Relaxed point defects in BiInNa2S4 (P2/c)

Each is one defect in a periodic cell, named by the atoms that it adds and removes. Nearby atoms may have rearranged, and its site needn't be the most stable one. Unless it was free, the lattice is the bulk crystal's, which may come from another functional.

In in place of one S atom (Bi6In7Na12S23, charge +1), loosely relaxed in r2SCAN+rVV10:
48
Lattice="-2.1944 -7.8713 6.4058 7.0259 -7.8713 0.012 4.8315 7.8713 6.4178" pbc="T T T"
Na 2.927 -4.946 1.53
Bi 6.431 -6.89 1.632
Na 2.933 -1 1.586
S 3.941 -7.033 3.08
S 0.583 -1.07 3.143
S 0.472 -4.839 3.241
S 4.249 -3.035 3.16
S 4.449 1.013 3.226
S 7.626 -4.919 3.26
In 4.577 -5.089 4.644
Na 2.216 0.705 4.645
Bi 5.329 -8.827 4.846
Na 1.727 -6.995 4.809
Na 8.953 -2.97 4.803
In 5.438 -12.787 4.908
Na 1.756 -2.935 4.861
Bi 5.487 -1.153 4.86
In 5.435 2.987 4.868
In 6.966 -5.719 5.804
S 6.511 1.043 6.301
S 3.265 -12.698 6.427
S -0.535 -6.794 6.404
S 3.302 3.033 6.42
S 6.46 4.847 6.449
S 6.376 -10.851 6.462
S 3.114 -8.954 6.525
S 3.186 -1.131 6.502
S 10.188 -1.135 6.537
S 2.892 -4.814 6.593
S 6.52 -3.12 6.557
Na 7.749 -1.101 7.949
Bi 4.252 -6.838 7.96
In 4.274 -3.029 8.039
Bi 4.291 0.984 8.023
In 4.351 4.892 8.019
In 4.274 -10.901 8.069
Na 7.887 -8.927 8.093
Na 0.666 -4.903 8.126
Na 7.889 -4.741 8.448
S 5.434 -8.975 9.488
S 5.405 -1.148 9.52
S 5.321 -4.866 9.642
S 2.176 -3.06 9.67
S 9.089 -6.772 9.771
S 9.283 -2.906 9.77
Na 6.706 -6.928 11.256
Na 6.678 -2.96 11.277
Bi 3.191 -1.036 11.254

In in place of one S atom (Bi6In7Na12S23, charge +3), loosely relaxed in r2SCAN+rVV10:
48
Lattice="-2.1944 -7.8713 6.4058 7.0259 -7.8713 0.012 4.8315 7.8713 6.4178" pbc="T T T"
Na 2.916 -1.005 1.447
Bi 6.444 -6.916 1.607
Na 2.898 -4.94 1.566
S 4.259 -2.899 3.049
S 0.6 -1.114 3.094
S 4.504 1.018 3.146
S 0.373 -4.85 3.182
S 4.179 -6.816 3.327
S 7.412 -4.982 3.442
Na 2.291 0.495 4.443
In 4.945 -4.71 4.532
Na 1.794 -6.925 4.792
Na 1.774 -3.021 4.817
Na 8.944 -2.931 4.757
Bi 5.495 -1.031 4.827
In 5.382 2.96 4.81
In 5.398 -12.806 4.896
Bi 5.457 -8.856 4.886
In 7.459 -5.791 6.029
S -0.536 -6.84 6.341
S 6.445 1.08 6.312
S 3.259 -12.685 6.446
S 3.225 -4.876 6.408
S 6.425 -3.265 6.403
S 3.012 2.914 6.369
S 6.286 4.769 6.434
S 6.415 -10.93 6.474
S 3.166 -8.88 6.471
S 3.172 -1.184 6.466
S 10.112 -1.139 6.565
In 4.239 -10.771 7.911
Bi 4.398 -6.859 7.988
Na 0.729 -4.958 8.013
In 4.257 -3.035 8.049
Bi 4.194 0.947 8.018
In 4.255 4.905 8.046
Na 7.893 -9.006 8.092
Na 7.734 -0.953 8.052
Na 7.786 -4.585 8.651
S 5.45 -9.016 9.479
S 5.36 -1.138 9.509
S 2.126 -3.133 9.62
S 9.005 -6.772 9.742
S 5.309 -4.847 9.669
S 9.26 -2.806 9.795
Bi 3.12 -1.044 11.236
Na 6.671 -6.902 11.281
Na 6.624 -2.916 11.343

In in place of one S atom (Bi6In7Na12S23, charge -1, atomic moments summing to 1.2 μB), relaxed in r2SCAN+rVV10:
48
Lattice="-2.1944 -7.8713 6.4058 7.0259 -7.8713 0.012 4.8315 7.8713 6.4178" pbc="T T T"
Na 2.996 -4.865 1.527
Bi 6.456 -6.814 1.587
Na 2.953 -1.022 1.594
S 0.569 -4.848 3.028
S 0.562 -1.118 3.089
S 4.193 -6.686 3.237
S 4.42 -3.019 3.179
S 7.532 -4.98 3.354
S 4.243 1.018 3.373
Na 2.049 -2.986 4.604
In 5.337 -12.775 4.679
Bi 5.314 -8.884 4.75
Na 1.845 -6.833 4.772
In 5.397 -4.943 4.831
Na 8.88 -2.976 4.783
Bi 5.431 -1.01 4.848
Na 1.837 0.9 4.84
In 5.376 2.987 4.788
S 6.534 1.107 6.321
S 3.142 -12.769 6.37
S 3.037 -8.833 6.425
S -0.467 -6.907 6.356
S 6.495 -6.851 6.364
S 3.251 -4.834 6.383
S 6.414 -3.066 6.435
S 3.247 3.035 6.365
S 6.409 4.849 6.376
In 6.541 -10.997 6.462
S 3.101 -1.123 6.496
S 10.175 -1.087 6.471
In 4.27 -10.818 8.047
Bi 4.271 -6.908 8.009
Na 7.771 -4.91 7.993
In 4.247 -2.98 8.002
Na 7.798 -0.941 7.985
Bi 4.318 1.022 7.97
In 4.255 4.909 7.982
Na 7.858 -8.71 8.178
Na 0.845 -5.143 8.171
S 9.097 -2.962 9.473
S 5.431 -1.081 9.489
S 5.289 -4.81 9.607
S 2.121 -3.056 9.592
S 5.475 -8.792 9.687
S 9.079 -6.733 9.69
Na 6.712 -6.826 11.231
Na 6.72 -2.947 11.19
Bi 3.217 -1.003 11.237

In in place of one S atom (Bi6In7Na12S23, charge -3), loosely relaxed in r2SCAN+rVV10:
48
Lattice="-2.1944 -7.8713 6.4058 7.0259 -7.8713 0.012 4.8315 7.8713 6.4178" pbc="T T T"
Na 2.932 -4.788 1.528
Na 2.966 -1.052 1.633
Bi 6.342 -6.817 1.653
S 0.593 -4.797 3.019
S 0.584 -1.127 3.085
S 4.082 -6.543 3.17
S 4.447 -2.978 3.185
S 7.53 -5.056 3.395
S 4.256 1.015 3.393
Na 2.069 -2.975 4.637
Na 8.878 -2.999 4.747
In 5.256 -12.697 4.839
Bi 5.408 -8.956 4.83
Na 1.811 -6.792 4.799
In 5.369 -4.984 4.805
Bi 5.475 -1.029 4.837
In 5.396 2.988 4.803
Na 1.844 0.86 4.858
S 6.537 1.124 6.328
S 2.962 -12.842 6.375
S 2.999 -8.789 6.432
S -0.477 -7.019 6.444
S 6.516 -6.834 6.402
S 3.284 -4.834 6.393
S 6.433 -3.064 6.439
S 3.237 3.024 6.372
S 6.39 4.858 6.381
In 6.705 -10.998 6.503
S 3.174 -1.1 6.51
S 10.151 -1.112 6.464
In 4.276 -10.898 7.887
Bi 4.289 -6.948 7.992
Na 7.783 -4.902 8.02
In 4.258 -2.984 8.013
Na 7.816 -0.884 8.032
Bi 4.333 1.062 8.014
In 4.212 4.912 8.032
Na 7.906 -8.74 8.15
Na 0.831 -5.159 8.175
S 9.044 -2.933 9.442
S 5.431 -1.069 9.507
S 5.308 -4.801 9.612
S 2.151 -3.092 9.617
S 5.526 -8.779 9.677
S 9.088 -6.722 9.708
Na 6.7 -6.847 11.209
Na 6.734 -2.929 11.202
Bi 3.218 -0.968 11.287

In in place of one S atom (Bi6In7Na12S23, charge +2, atomic moments summing to 0.6 μB), loosely relaxed in r2SCAN+rVV10:
48
Lattice="-2.1944 -7.8713 6.4058 7.0259 -7.8713 0.012 4.8315 7.8713 6.4178" pbc="T T T"
Na 2.917 -4.949 1.506
Na 2.925 -1.004 1.539
Bi 6.452 -6.903 1.625
S 4.238 -2.99 3.121
S 0.596 -1.076 3.142
S 4.01 -6.961 3.178
S 0.45 -4.842 3.231
S 4.457 1.01 3.21
S 7.596 -4.902 3.266
In 4.545 -4.956 4.561
Na 2.222 0.673 4.623
Na 1.74 -7.012 4.824
Na 8.968 -2.945 4.801
In 5.425 -12.804 4.899
Bi 5.387 -8.88 4.872
Na 1.739 -2.937 4.864
Bi 5.486 -1.107 4.873
In 5.402 2.974 4.865
In 6.988 -5.63 5.762
S 6.492 1.044 6.3
S 3.276 -12.701 6.436
S -0.538 -6.824 6.388
S 3.204 2.986 6.41
S 6.398 4.818 6.444
S 6.403 -10.883 6.468
S 3.146 -8.958 6.53
S 3.003 -4.841 6.533
S 6.506 -3.113 6.545
S 3.19 -1.148 6.503
S 10.169 -1.136 6.567
In 4.274 -10.873 8.029
Bi 4.305 -6.878 8.013
Na 7.744 -1.056 7.994
Bi 4.266 0.97 8.036
In 4.319 4.882 8.027
Na 7.906 -8.982 8.123
Na 0.688 -4.935 8.089
In 4.287 -3.026 8.07
Na 7.872 -4.713 8.478
S 5.446 -8.981 9.499
S 5.396 -1.141 9.54
S 5.324 -4.87 9.659
S 2.169 -3.101 9.655
S 9.066 -6.78 9.757
S 9.277 -2.888 9.779
Bi 3.167 -1.048 11.248
Na 6.714 -6.92 11.279
Na 6.672 -2.955 11.297

In in place of one S atom (Bi6In7Na12S23, charge -2, atomic moments summing to 0.6 μB), loosely relaxed in r2SCAN+rVV10:
48
Lattice="-2.1944 -7.8713 6.4058 7.0259 -7.8713 0.012 4.8315 7.8713 6.4178" pbc="T T T"
Bi 6.427 -6.822 1.59
Na 2.943 -4.87 1.58
Na 2.955 -1.041 1.621
S 0.592 -4.805 3.043
S 0.554 -1.121 3.104
S 4.433 -3.018 3.182
S 4.174 -6.702 3.282
S 7.548 -5.022 3.368
S 4.254 1.027 3.377
Na 2.085 -2.961 4.638
In 5.226 -12.7 4.805
Bi 5.321 -8.931 4.799
Na 1.798 -6.783 4.8
In 5.406 -4.936 4.826
Na 8.892 -2.982 4.764
Bi 5.465 -1.021 4.836
In 5.389 2.985 4.819
Na 1.847 0.882 4.852
S 6.535 1.102 6.332
S 2.953 -12.868 6.411
S 2.996 -8.783 6.404
S -0.467 -6.959 6.439
S 6.507 -6.834 6.37
S 3.285 -4.827 6.397
S 6.445 -3.067 6.439
S 3.237 3.028 6.381
S 6.406 4.852 6.39
In 6.664 -10.961 6.46
S 3.172 -1.084 6.513
S 10.173 -1.107 6.471
In 4.25 -10.897 7.902
Bi 4.293 -6.933 8.002
Na 7.779 -4.905 8.019
In 4.264 -2.97 8.003
Na 7.792 -0.913 7.984
Bi 4.329 1.055 8.009
In 4.237 4.903 8.012
Na 7.903 -8.722 8.153
Na 0.844 -5.131 8.177
S 9.039 -2.899 9.44
S 5.439 -1.078 9.512
S 5.292 -4.802 9.615
S 2.157 -3.064 9.617
S 5.511 -8.787 9.668
S 9.078 -6.724 9.707
Na 6.691 -6.864 11.214
Na 6.722 -2.96 11.227
Bi 3.213 -0.974 11.279

In in place of one Na atom (Bi6In7Na11S24, charge +2), loosely relaxed in r2SCAN+rVV10:
48
Lattice="-2.1944 -7.8713 6.4058 7.0259 -7.8713 0.012 4.8315 7.8713 6.4178" pbc="T T T"
Na 2.966 -4.948 1.545
Bi 6.524 -6.889 1.59
Na 3.002 -1.078 1.588
S 7.726 -4.816 3.137
S 0.631 -1.101 3.101
S 0.504 -4.859 3.211
S 4.402 -3.168 3.205
S 4.084 1.217 3.18
S 4.311 -6.839 3.351
In 5.412 -12.766 4.79
Bi 5.416 -8.86 4.795
Na 1.888 -6.932 4.763
In 5.37 -4.911 4.821
Na 1.902 -2.964 4.753
Bi 5.351 -1.052 4.829
In 5.356 2.982 4.839
Na 8.883 -2.93 4.881
Na 1.843 0.976 4.857
S 6.485 -6.669 6.333
S 6.492 1.05 6.264
S 3.329 -12.708 6.401
S -0.397 -6.769 6.367
S 6.337 -3.001 6.368
S 3.239 3.047 6.408
S 6.41 4.824 6.398
S 6.577 -11.008 6.518
S 3.186 -9.006 6.496
S 3.048 -4.833 6.499
S 3.115 -1.101 6.503
S 10.193 -1.06 6.542
In 4.319 -10.857 8
Na 7.794 -8.798 8.041
Bi 4.27 -6.88 8.009
In 0.756 -4.906 8.013
In 4.229 -2.952 8.028
Na 7.79 -0.993 8.019
Bi 4.266 1.018 8.008
In 4.317 4.872 8.013
Na 7.801 -4.856 8.061
S 5.405 -8.961 9.525
S 5.404 -1.109 9.516
S 5.241 -4.809 9.604
S 2.057 -3.033 9.589
S 9.234 -2.997 9.646
S 9.083 -6.764 9.741
Na 6.695 -6.868 11.215
Na 6.705 -2.988 11.215
Bi 3.186 -1.021 11.222

In in place of one Na atom (Bi6In7Na11S24, charge +1, atomic moments summing to 0.7 μB), loosely relaxed in r2SCAN+rVV10:
48
Lattice="-2.1944 -7.8713 6.4058 7.0259 -7.8713 0.012 4.8315 7.8713 6.4178" pbc="T T T"
Bi 6.493 -6.891 1.594
Na 2.976 -4.916 1.578
Na 2.975 -1.044 1.589
S 0.612 -1.105 3.105
S 0.494 -4.85 3.215
S 7.59 -4.826 3.208
S 4.374 -3.065 3.182
S 4.159 1.131 3.247
S 4.278 -6.808 3.3
In 5.401 -12.761 4.805
Bi 5.396 -8.88 4.806
Na 1.889 -6.912 4.767
In 5.384 -4.899 4.817
Na 1.899 -2.962 4.767
Bi 5.368 -1.028 4.831
Na 1.851 0.972 4.847
In 5.364 2.972 4.835
Na 8.885 -2.944 4.865
S 6.511 -6.758 6.347
S 6.516 1.079 6.298
S 3.301 -12.71 6.403
S -0.411 -6.765 6.359
S 3.179 -4.837 6.42
S 6.389 -3.01 6.408
S 3.24 3.038 6.405
S 6.411 4.819 6.404
S 6.495 -10.934 6.466
S 3.159 -8.984 6.489
S 3.124 -1.099 6.508
S 10.176 -1.076 6.536
In 4.288 -10.848 8.001
Na 7.794 -8.805 8.038
Bi 4.296 -6.886 8.001
In 0.771 -4.907 8.01
Na 7.787 -4.891 8.037
In 4.267 -2.963 8.009
Na 7.794 -0.995 8.021
Bi 4.28 1.011 8.002
In 4.304 4.877 8.007
S 5.418 -8.965 9.526
S 5.415 -1.107 9.519
S 5.26 -4.82 9.614
S 2.085 -3.038 9.58
S 9.213 -3.032 9.626
S 9.086 -6.766 9.741
Na 6.699 -6.877 11.22
Na 6.706 -2.99 11.213
Bi 3.194 -1.016 11.235

In in place of one Bi atom (Bi5In7Na12S24, charge -2), relaxed in r2SCAN+rVV10:
48
Lattice="-2.1944 -7.8713 6.4058 7.0259 -7.8713 0.012 4.8315 7.8713 6.4178" pbc="T T T"
In 6.471 -6.845 1.608
Na 3.007 -4.922 1.608
Na 2.928 -0.965 1.601
S 0.454 -4.833 3.179
S 4.322 -3.02 3.207
S 0.635 -1.19 3.204
S 7.513 -4.731 3.295
S 4.235 1.089 3.291
S 4.148 -6.78 3.398
Na 1.838 1.01 4.748
Bi 5.409 -8.853 4.764
Na 1.869 -6.888 4.81
In 5.384 -4.914 4.776
Na 1.868 -3.016 4.827
Na 8.903 -2.978 4.81
Bi 5.375 -1.026 4.814
In 5.379 2.993 4.809
In 5.37 -12.769 4.858
S -0.418 -6.791 6.211
S 3.215 -12.596 6.311
S 6.549 -6.787 6.335
S 6.526 1.096 6.333
S 6.431 -10.908 6.437
S 3.265 -4.822 6.414
S 6.411 -3.036 6.421
S 10.14 -1.197 6.432
S 3.257 2.998 6.397
S 6.427 4.844 6.424
S 3.143 -8.951 6.549
S 3.118 -1.063 6.47
In 4.281 -10.898 7.998
Na 7.8 -8.885 8.017
Bi 4.294 -6.874 8.001
Na 0.728 -4.928 8.004
Na 7.789 -4.888 8.031
In 4.286 -2.978 8.026
Na 7.83 -0.965 8.019
Bi 4.282 1.002 8.019
In 4.287 4.941 8.019
S 5.43 -8.925 9.532
S 5.437 -1.1 9.512
S 2.151 -3.049 9.595
S 9.181 -3.018 9.604
S 9.047 -6.785 9.705
S 5.332 -4.863 9.667
Na 6.692 -2.913 11.21
Na 6.73 -6.874 11.272
Bi 3.163 -0.975 11.274

Na in place of one In atom (Bi12In11Na25S48, charge -2), relaxed in r2SCAN+rVV10:
96
Lattice="-11.8574 0 -6.4297 9.2203 7.8713 -6.3938 9.2203 -7.8713 -6.3938" pbc="T T T"
Bi 6.034 1.105 -17.614
S 7.166 -1.112 -16.088
S 3.895 -3.049 -16.015
S 3.773 1.085 -15.935
In 4.942 2.999 -14.451
Na 1.421 -2.974 -14.441
Bi 4.948 -1.004 -14.424
Bi 11.964 -0.987 -14.401
Na 1.421 0.972 -14.423
Na 8.437 0.967 -14.391
Na 1.428 4.9 -14.395
S -0.927 -6.777 -12.908
S -0.943 -3.03 -12.935
S -0.934 1.082 -12.909
S 6.056 1.076 -12.87
S 13.117 1.1 -12.902
S 2.816 -4.842 -12.828
S 5.962 -3.024 -12.794
S 2.81 3.001 -12.797
S 9.844 3.052 -12.816
S -1.047 4.828 -12.819
S 2.688 -1.096 -12.713
S 9.721 -1.1 -12.709
Na 0.27 -4.879 -11.199
Na 7.349 -4.9 -11.193
Na -3.186 -2.969 -11.221
In 3.838 -2.977 -11.208
In 10.88 -2.976 -11.182
Na 0.282 -1.031 -11.222
Na 7.357 -0.987 -11.184
Na 14.401 -0.984 -11.208
Bi -3.188 0.934 -11.222
Bi 3.838 0.994 -11.206
Bi 10.862 1.005 -11.184
Na 0.315 2.958 -11.204
Na 7.358 2.971 -11.215
In -3.185 4.889 -11.221
In 3.829 4.895 -11.223
Na 0.304 6.891 -11.2
S 4.985 -1.11 -9.683
S 12.03 -1.077 -9.723
S 4.988 6.78 -9.693
S 4.866 -4.815 -9.593
S 1.708 -3.042 -9.619
S 8.734 -3.045 -9.622
S -1.992 -0.945 -9.594
S 4.868 3.049 -9.604
S 11.89 3.034 -9.581
S -2.161 3.055 -9.606
S 1.711 4.83 -9.611
S 8.743 4.842 -9.61
S 1.586 -6.781 -9.51
S -2.121 -4.962 -9.508
S -5.429 -3.034 -9.506
S -5.44 1.073 -9.54
S 1.588 1.085 -9.506
S 8.63 1.117 -9.549
Na -0.798 -2.972 -8.054
Bi -4.263 -1.06 -8.081
Na 6.27 -6.905 -8.014
In 2.743 -4.9 -8.008
In 9.759 -4.87 -7.955
Na 6.286 -2.97 -7.959
Bi 2.741 -1.001 -8.008
Na -7.791 0.972 -8.019
Na -0.781 1.014 -7.997
Na 6.268 1.009 -8.016
In -4.269 2.96 -8.023
In 2.741 2.971 -8.008
In 9.752 2.961 -7.992
Na -0.774 4.902 -8.012
Na 6.26 4.901 -8.001
Bi 9.75 -1.061 -7.933
S 7.604 -4.964 -6.507
S -3.145 1.126 -6.469
S 3.893 1.094 -6.514
S -3.25 -3.042 -6.39
S 3.777 -3.034 -6.393
S 7.482 -0.95 -6.413
S 0.618 3.045 -6.412
S 7.647 3.048 -6.41
S 3.774 4.833 -6.4
S -6.543 -1.085 -6.284
S 0.498 -1.119 -6.325
S 7.54 6.747 -6.313
Na 5.213 -4.877 -4.818
In 1.649 -2.975 -4.803
Na -1.873 -0.988 -4.83
Na 5.202 -1.029 -4.796
Bi -5.377 1.005 -4.829
Bi 1.645 0.993 -4.805
Na 5.169 2.957 -4.809
S 2.801 -1.087 -3.295
S 2.673 3.003 -3.217
S -0.574 1.068 -3.148
Bi 0.539 -1.004 -1.59
